Relaxed structures: Fm-3m ScS(100) on P63/mmc Cr2AlC(0001)

8 cells of ScS(100) on 15 of Cr2AlC(0001), with [010] along [7-5-20]; the film is strained by −0.3% and −4.1% in the plane and +0.7% along its normal. The learned potential PET-MAD placed the film on the substrate, for up to three pairs of terminations. DFT then relaxed up to 6 Å on each side of the interface, with the rest of the substrate held and the rest of the film rigid, and the same atoms of each slab alone.

The strained slab of Fm-3m ScS(100) alone (40 S and 40 Sc atoms), relaxed in r2SCAN+rVV10:
80
Lattice="-2.8242 9.7834 0 -9.8848 -2.4459 0 0 0 24" pbc="T T F"
S -9.234 -0.443 6.577
S -4.292 0.78 6.577
S -7.469 2.615 6.577
S -2.527 3.838 6.577
S -10.646 4.449 6.577
S -5.704 5.672 6.577
S -8.881 7.506 6.577
S -3.939 8.729 6.577
Sc -6.763 0.169 6.959
Sc -1.821 1.392 6.959
Sc -9.941 2.003 6.959
Sc -4.998 3.226 6.959
Sc -8.175 5.061 6.959
Sc -3.233 6.284 6.959
Sc -11.353 6.895 6.959
Sc -6.41 8.118 6.959
Sc -9.234 -0.442 9.285
Sc -4.291 0.781 9.285
Sc -7.469 2.615 9.285
Sc -2.526 3.838 9.285
Sc -10.646 4.45 9.285
Sc -5.704 5.672 9.285
Sc -8.881 7.507 9.285
Sc -3.938 8.73 9.285
S -6.762 0.169 9.45
S -1.82 1.392 9.45
S -9.94 2.004 9.45
S -4.997 3.227 9.45
S -8.175 5.061 9.45
S -3.232 6.284 9.45
S -11.352 6.895 9.45
S -6.409 8.118 9.45
S -9.233 -0.439 12.004
Sc -6.762 0.173 12.004
S -4.29 0.784 12.004
Sc -1.819 1.395 12.004
Sc -9.939 2.007 12.004
S -7.468 2.618 12.004
Sc -4.997 3.23 12.004
S -2.525 3.841 12.004
S -10.645 4.453 12.004
Sc -8.174 5.064 12.004
S -5.703 5.676 12.004
Sc -3.232 6.287 12.004
Sc -11.351 6.899 12.004
S -8.88 7.51 12.004
Sc -6.409 8.121 12.004
S -3.938 8.733 12.004
S -6.763 0.167 14.553
S -1.821 1.39 14.553
S -9.941 2.001 14.553
S -4.998 3.224 14.553
S -8.176 5.059 14.553
S -3.233 6.282 14.553
S -11.353 6.893 14.553
S -6.41 8.116 14.553
Sc -9.234 -0.445 14.66
Sc -4.291 0.778 14.66
Sc -7.468 2.613 14.66
Sc -2.526 3.836 14.66
Sc -10.646 4.447 14.66
Sc -5.703 5.67 14.66
Sc -8.881 7.504 14.66
Sc -3.938 8.727 14.66
Sc -6.765 0.168 17.02
Sc -1.823 1.391 17.02
Sc -9.942 2.002 17.02
Sc -5 3.225 17.02
Sc -8.177 5.059 17.02
Sc -3.235 6.282 17.02
Sc -11.355 6.894 17.02
Sc -6.412 8.117 17.02
S -9.236 -0.444 17.368
S -4.293 0.779 17.368
S -7.471 2.614 17.368
S -2.528 3.836 17.368
S -10.648 4.448 17.368
S -5.706 5.671 17.368
S -8.883 7.505 17.368
S -3.94 8.728 17.368

The interface (30 Al, 30 C, 60 Cr, 40 S and 40 Sc atoms), relaxed in r2SCAN+rVV10:
200
Lattice="-2.8242 9.7834 0 -9.8848 -2.4459 0 0 0 38.4" pbc="T T F"
Cr -9.883 -0.815 7.006
Cr -7.058 -0.815 7.006
Cr -4.234 -0.815 7.006
Cr -8.47 1.631 7.006
Cr -5.646 1.631 7.006
Cr -2.822 1.631 7.006
Cr -9.883 4.077 7.006
Cr -7.058 4.077 7.006
Cr -4.234 4.077 7.006
Cr -1.41 4.077 7.006
Cr -11.295 6.523 7.006
Cr -8.47 6.523 7.006
Cr -5.646 6.523 7.006
Cr -2.822 6.523 7.006
Cr -4.234 8.968 7.006
C -9.883 -2.445 8.018
C -8.471 0.001 8.018
C -5.647 0.001 8.018
C -2.823 0.001 8.018
C -9.883 2.447 8.018
C -7.059 2.447 8.018
C -4.235 2.447 8.018
C -1.411 2.447 8.018
C -11.295 4.893 8.018
C -8.471 4.893 8.018
C -5.647 4.893 8.018
C -2.823 4.893 8.018
C -9.883 7.339 8.018
C -7.059 7.339 8.018
C -4.235 7.339 8.018
Cr -8.469 -1.629 9.112
Cr -9.881 0.817 9.112
Cr -7.057 0.817 9.112
Cr -4.232 0.817 9.112
Cr -1.408 0.817 9.112
Cr -11.293 3.262 9.112
Cr -8.469 3.262 9.112
Cr -5.645 3.262 9.112
Cr -2.82 3.262 9.112
Cr -9.881 5.708 9.112
Cr -7.057 5.708 9.112
Cr -4.232 5.708 9.112
Cr -8.469 8.154 9.112
Cr -5.645 8.154 9.112
Cr -2.82 8.154 9.112
Al -9.885 -0.815 11.211
Al -7.061 -0.815 11.211
Al -4.236 -0.815 11.211
Al -8.473 1.631 11.211
Al -5.649 1.631 11.211
Al -2.824 1.631 11.211
Al -9.885 4.076 11.211
Al -7.061 4.076 11.211
Al -4.236 4.076 11.211
Al -1.412 4.076 11.211
Al -11.297 6.522 11.211
Al -8.473 6.522 11.211
Al -5.649 6.522 11.211
Al -2.824 6.522 11.211
Al -4.236 8.968 11.211
Cr -8.466 -1.634 13.292
Cr -9.88 0.811 13.286
Cr -7.052 0.821 13.288
Cr -4.228 0.829 13.292
Cr -1.406 0.814 13.286
Cr -11.304 3.248 13.292
Cr -8.472 3.263 13.282
Cr -5.639 3.273 13.303
Cr -2.821 3.26 13.306
Cr -9.893 5.71 13.285
Cr -7.063 5.709 13.288
Cr -4.241 5.694 13.303
Cr -2.824 8.143 13.288
Cr -8.479 8.159 13.285
Cr -5.649 8.152 13.282
C -8.48 4.901 14.346
C -7.072 7.34 14.346
C -8.463 -0.001 14.353
C -5.645 0.014 14.354
C -2.819 0.003 14.35
C -9.885 2.441 14.35
C -1.399 2.439 14.362
C -7.061 2.458 14.353
C -4.225 2.455 14.381
C -11.307 4.882 14.354
C -5.652 4.894 14.38
C -2.826 4.878 14.381
C -12.702 7.331 14.353
C -9.891 7.342 14.362
C -4.246 7.332 14.353
Cr -9.867 -0.825 15.405
Cr -7.051 -0.803 15.428
Cr -4.237 -0.809 15.395
Cr -8.471 1.631 15.4
Cr -2.803 1.628 15.433
Cr -5.649 1.653 15.415
Cr -9.89 4.075 15.395
Cr -7.082 4.088 15.418
Cr -1.399 4.06 15.433
Cr -11.302 6.508 15.428
Cr -8.489 6.532 15.409
Cr -5.669 6.535 15.417
Cr -2.843 6.512 15.415
Cr -4.235 8.967 15.4
Cr -4.237 4.077 15.466
Al -4.214 0.846 17.433
Al -11.313 3.227 17.433
Al -8.382 -1.682 17.528
Al -7.01 0.846 17.51
Al -8.541 3.221 17.515
Al -9.919 5.658 17.526
Al -7.117 5.74 17.536
Al -2.824 8.094 17.51
Al -8.447 8.209 17.526
Al -5.647 8.232 17.515
Al -9.771 0.745 17.564
Al -1.294 0.752 17.564
Al -2.734 3.21 17.581
Al -5.788 3.324 17.554
Al -4.36 5.797 17.554
Sc -9.523 -1.022 20.12
Sc -4.565 0.026 20.1
Sc -7.759 1.983 20.107
Sc -10.776 3.944 20.1
Sc -9.092 6.882 20.073
Sc -4.183 8.178 20.107
Sc -5.918 5.05 20.235
Sc -2.773 3.235 20.685
S -7.029 -0.461 20.835
S -2.103 0.769 20.837
S -10.188 1.441 20.837
S -5.259 2.554 20.794
S -3.427 5.728 20.794
S -11.586 6.322 20.835
S -8.367 4.451 20.86
S -6.624 7.471 20.86
S -9.477 -1.048 23.375
Sc -7.002 -0.436 23.389
S -4.533 0.168 23.381
Sc -2.066 0.794 23.406
Sc -10.191 1.397 23.406
S -7.709 2.005 23.39
Sc -5.229 2.619 23.385
S -2.769 3.232 23.37
S -10.883 3.846 23.381
Sc -8.407 4.449 23.414
S -5.935 5.06 23.36
Sc -3.468 5.669 23.385
Sc -11.594 6.286 23.389
S -9.119 6.898 23.385
Sc -6.642 7.507 23.414
S -4.176 8.124 23.391
Sc -9.472 -1.05 26.035
S -7.001 -0.439 26.035
Sc -4.53 0.173 26.035
S -2.059 0.784 26.035
S -10.178 1.395 26.035
Sc -7.707 2.007 26.035
S -5.236 2.618 26.035
Sc -2.765 3.23 26.035
Sc -10.885 3.841 26.035
S -8.413 4.453 26.035
Sc -5.942 5.064 26.035
S -3.471 5.676 26.035
S -11.591 6.287 26.035
Sc -9.119 6.899 26.035
S -6.648 7.51 26.035
Sc -4.177 8.122 26.035
S -9.474 -1.056 28.583
S -4.532 0.167 28.583
S -7.709 2.001 28.583
S -2.767 3.224 28.583
S -10.886 3.836 28.583
S -5.944 5.059 28.583
S -9.121 6.893 28.583
S -4.179 8.116 28.583
Sc -7.002 -0.445 28.691
Sc -2.059 0.778 28.691
Sc -10.179 1.39 28.691
Sc -5.237 2.613 28.691
Sc -8.414 4.447 28.691
Sc -3.472 5.67 28.691
Sc -11.591 6.282 28.691
Sc -6.649 7.505 28.691
Sc -9.476 -1.055 31.05
Sc -4.533 0.168 31.05
Sc -7.711 2.002 31.05
Sc -2.768 3.225 31.05
Sc -10.888 3.837 31.05
Sc -5.946 5.06 31.05
Sc -9.123 6.894 31.05
Sc -4.18 8.117 31.05
S -7.004 -0.444 31.398
S -2.062 0.779 31.398
S -10.181 1.391 31.398
S -5.239 2.614 31.398
S -8.416 4.448 31.398
S -3.474 5.671 31.398
S -11.594 6.283 31.398
S -6.651 7.505 31.398
